Relaxed crystal structures

Li4Cu3Mn3Sn2O16 (Cm), relaxed in r2SCAN:
{"group": "Cm", "cell": {"a": 10.102, "b": 5.8, "c": 9.555, "beta": 91.09}, "sites": [["Li", "2a", 0, 0, 0], ["Li", "2a", -0.0006, 0, 0.5008], ["Li", "2a", 0.3254, 0, 0.4054], ["Li", "2a", 0.6609, 0, 0.9003], ["Cu", "2a", 0.8293, 0, 0.2198], ["Cu", "4b", 0.4132, 0.2466, 0.7205], ["Mn", "2a", 0.1669, 0, 0.7219], ["Mn", "4b", 0.0829, 0.2539, 0.2219], ["Sn", "2a", 0.3359, 0, 0.9954], ["Sn", "2a", 0.6675, 0, 0.5002], ["O", "2a", 0.0012, 0, 0.3124], ["O", "2a", 0.0068, 0, 0.8147], ["O", "2a", 0.1608, 0, 0.1143], ["O", "2a", 0.3211, 0, 0.6165], ["O", "2a", 0.4808, 0, 0.8429], ["O", "2a", 0.5121, 0, 0.3344], ["O", "2a", 0.6601, 0, 0.1195], ["O", "2a", 0.8423, 0, 0.6019], ["O", "4b", 0.0818, 0.2367, 0.608], ["O", "4b", 0.2266, 0.264, 0.3469], ["O", "4b", 0.2493, 0.2213, 0.8435], ["O", "4b", 0.4289, 0.2543, 0.1031]]}

Li4Cu3Mn3Sn2O16 (C2/m), relaxed in r2SCAN:
{"group": "C2/m", "cell": {"a": 10.152, "b": 5.814, "c": 10.445, "beta": 108.4}, "sites": [["Cu", "2a", 0, 0, 0], ["Mn", "4e", 0.25, 0.25, 0], ["Mn", "2d", 0, 0.5, 0.5], ["Cu", "4f", 0.25, 0.25, 0.5], ["Sn", "4i", 0.2516, 0, 0.2518], ["Li", "4i", 0.4333, 0, 0.8138], ["Li", "4i", 0.0568, 0, 0.6789], ["O", "4i", 0.3755, 0, 0.6026], ["O", "4i", 0.1364, 0, 0.9029], ["O", "4i", 0.1429, 0, 0.3848], ["O", "4i", 0.3576, 0, 0.1054], ["O", "8j", 0.3807, 0.225, 0.3878], ["O", "8j", 0.1438, 0.2429, 0.1192]]}

Li4Cu3Mn5O16 (Cm), relaxed in r2SCAN:
{"group": "Cm", "cell": {"a": 9.934, "b": 5.704, "c": 9.216, "beta": 91.93}, "sites": [["Li", "2a", 0, 0, 0], ["Li", "2a", -0.0007, 0, 0.501], ["Li", "2a", 0.3312, 0, 0.4063], ["Li", "2a", 0.6672, 0, 0.9057], ["Cu", "2a", 0.8325, 0, 0.2163], ["Cu", "4b", 0.416, 0.2461, 0.7182], ["Mn", "2a", 0.1722, 0, 0.7212], ["Mn", "4b", 0.0872, 0.2542, 0.2209], ["Mn", "2a", 0.3428, 0, 0.9892], ["Mn", "2a", 0.6692, 0, 0.4946], ["O", "2a", 0.004, 0, 0.3111], ["O", "2a", 0.0092, 0, 0.8117], ["O", "2a", 0.1693, 0, 0.1135], ["O", "2a", 0.3259, 0, 0.6145], ["O", "2a", 0.4801, 0, 0.8555], ["O", "2a", 0.5195, 0, 0.3428], ["O", "2a", 0.6638, 0, 0.1158], ["O", "2a", 0.8322, 0, 0.5931], ["O", "4b", 0.0894, 0.2485, 0.6028], ["O", "4b", 0.2296, 0.273, 0.3575], ["O", "4b", 0.2572, 0.2165, 0.8524], ["O", "4b", 0.4278, 0.2377, 0.0977]]}

Li4Cu3Mn5O16 (C2/m), relaxed in r2SCAN:
{"group": "C2/m", "cell": {"a": 10.069, "b": 5.743, "c": 9.946, "beta": 108.98}, "sites": [["Cu", "2a", 0, 0, 0], ["Mn", "4e", 0.25, 0.25, 0], ["Mn", "2d", 0, 0.5, 0.5], ["Cu", "4f", 0.25, 0.25, 0.5], ["Mn", "4i", 0.2566, 0, 0.252], ["Li", "4i", 0.4288, 0, 0.8073], ["Li", "4i", 0.0576, 0, 0.6909], ["O", "4i", 0.3737, 0, 0.6038], ["O", "4i", 0.1351, 0, 0.8997], ["O", "4i", 0.149, 0, 0.3706], ["O", "4i", 0.3589, 0, 0.1117], ["O", "8j", 0.3772, 0.2194, 0.3782], ["O", "8j", 0.1508, 0.2313, 0.1303]]}

Li4Cu3Mn3Sn2O16 (Cm), relaxed in r2SCAN+U:
{"group": "Cm", "cell": {"a": 10.102, "b": 5.821, "c": 9.567, "beta": 91.07}, "sites": [["Li", "2a", 0, 0, 0], ["Li", "2a", -0.0026, 0, 0.4994], ["Li", "2a", 0.323, 0, 0.4044], ["Li", "2a", 0.6616, 0, 0.9012], ["Cu", "2a", 0.8293, 0, 0.2188], ["Cu", "4b", 0.4124, 0.2465, 0.7201], ["Mn", "2a", 0.1658, 0, 0.7213], ["Mn", "4b", 0.0825, 0.2539, 0.2216], ["Sn", "2a", 0.3368, 0, 0.9954], ["Sn", "2a", 0.6656, 0, 0.4994], ["O", "2a", 0.0002, 0, 0.3113], ["O", "2a", 0.0051, 0, 0.8148], ["O", "2a", 0.1616, 0, 0.114], ["O", "2a", 0.3213, 0, 0.616], ["O", "2a", 0.4813, 0, 0.8415], ["O", "2a", 0.5103, 0, 0.3335], ["O", "2a", 0.6604, 0, 0.1199], ["O", "2a", 0.8402, 0, 0.6019], ["O", "4b", 0.0793, 0.2367, 0.6081], ["O", "4b", 0.224, 0.2622, 0.3499], ["O", "4b", 0.25, 0.221, 0.8424], ["O", "4b", 0.4303, 0.2531, 0.0998]]}

NdCu3Mn4O12 (Im-3), relaxed in r2SCAN:
{"group": "Im-3", "cell": {"a": 7.272}, "sites": [["Nd", "2a", 0, 0, 0], ["Cu", "6b", 0, 0.5, 0.5], ["Mn", "8c", 0.25, 0.25, 0.25], ["O", "24g", 0, 0.1803, 0.301]]}

CuCo4GaO8 (F-43m), relaxed in r2SCAN:
{"group": "F-43m", "cell": {"a": 8.039}, "sites": [["Cu", "4a", 0, 0, 0], ["Ga", "4c", 0.25, 0.25, 0.25], ["Co", "16e", 0.6274, 0.6274, 0.6274], ["O", "16e", 0.3849, 0.3849, 0.3849], ["O", "16e", 0.8602, 0.8602, 0.8602]]}

Li4Cu3Mn3Sb2O16 (Cm), relaxed in r2SCAN:
{"group": "Cm", "cell": {"a": 10.359, "b": 5.726, "c": 9.59, "beta": 93.86}, "sites": [["Li", "2a", 0, 0, 0], ["Li", "2a", 0.0103, 0, 0.5119], ["Li", "2a", 0.3303, 0, 0.4335], ["Li", "2a", 0.6524, 0, 0.9212], ["Cu", "2a", 0.8332, 0, 0.2305], ["Cu", "4b", 0.4186, 0.2466, 0.7284], ["Mn", "2a", 0.1725, 0, 0.7374], ["Mn", "4b", 0.0871, 0.2523, 0.2337], ["Sb", "2a", 0.3372, 0, 1.0017], ["Sb", "2a", 0.6788, 0, 0.5094], ["O", "2a", 0.0068, 0, 0.321], ["O", "2a", 0.0131, 0, 0.814], ["O", "2a", 0.1622, 0, 0.1287], ["O", "2a", 0.3216, 0, 0.6388], ["O", "2a", 0.4745, 0, 0.8695], ["O", "2a", 0.5221, 0, 0.3507], ["O", "2a", 0.6603, 0, 0.1366], ["O", "2a", 0.8513, 0, 0.597], ["O", "4b", 0.1011, 0.2472, 0.6112], ["O", "4b", 0.2306, 0.264, 0.3623], ["O", "4b", 0.2388, 0.2199, 0.8758], ["O", "4b", 0.4266, 0.2498, 0.113]]}
